Relaxed crystal structures

NbSe (P-43m), relaxed in r2SCAN:
{"group": "P-43m", "cell": {"a": 5.351}, "sites": [["Nb", "4e", 0.1873, 0.1873, 0.1873], ["Se", "4e", 0.716, 0.716, 0.716]]}
